Relaxed crystal structures

HfTe4Cl6 (P-1), relaxed in r2SCAN+D4:
{"group": "P-1", "cell": {"a": 6.782, "b": 6.789, "c": 8.004, "alpha": 73.79, "beta": 76.4, "gamma": 84.72}, "sites": [["Hf", "1a", 0, 0, 0], ["Te", "2i", 0.2774, 0.6822, 0.4504], ["Te", "2i", 0.492, 0.5872, 0.708], ["Cl", "2i", 0.1214, 0.6447, 0.1131], ["Cl", "2i", 0.2115, 0.0145, 0.7002], ["Cl", "2i", 0.2746, 0.1295, 0.0822]]}

RhTeCl (C2/m), relaxed in r2SCAN+D4:
{"group": "C2/m", "cell": {"a": 13.112, "b": 3.67, "c": 6.666, "beta": 118.53}, "sites": [["Rh", "4i", 0.2514, 0, 0.2469], ["Te", "4i", 0.1346, 0, 0.4661], ["Cl", "4i", 0.3676, 0, 0.0357]]}

Te3Cl2 (P2/c), relaxed in r2SCAN+D4:
{"group": "P2/c", "cell": {"a": 5.723, "b": 7.949, "c": 8.176, "beta": 108.74}, "sites": [["Te", "2e", 0, 0.1255, 0.25], ["Te", "4g", 0.2808, 0.3622, 0.1305], ["Cl", "4g", 0.724, 0.1582, 0.9421]]}

Te3Cl2 (C2221), relaxed in r2SCAN+D4:
{"group": "C222_1", "cell": {"a": 7.141, "b": 11.217, "c": 8.729}, "sites": [["Te", "4b", 0, 0.1697, 0.25], ["Te", "8c", 0.2626, -0.0051, 0.3508], ["Cl", "8c", 0.8135, 0.1611, 0.4943]]}

TeCl2 (Pnn2), relaxed in r2SCAN+D4:
{"group": "Pnn2", "cell": {"a": 4.078, "b": 10.798, "c": 4.064}, "sites": [["Te", "2a", 0, 0, 0.43], ["Cl", "4c", 0.2206, 0.1436, 0.0301]]}

Te2Cl (C2/m), relaxed in r2SCAN+D4:
{"group": "C2/m", "cell": {"a": 13.337, "b": 3.996, "c": 8.54, "beta": 121.31}, "sites": [["Te", "4i", 0.0562, 0, 0.1964], ["Te", "4i", 0.4181, 0, 0.2347], ["Cl", "4i", 0.8053, 0, 0.3298]]}

GaTeCl (P63mc), relaxed in r2SCAN+D4:
{"group": "P6_3mc", "cell": {"a": 4.089, "c": 12.772}, "sites": [["Te", "2a", 0, 0, 0], ["Ga", "2b", "1/3", "2/3", 0.0931], ["Cl", "2b", "1/3", "2/3", 0.2613]]}
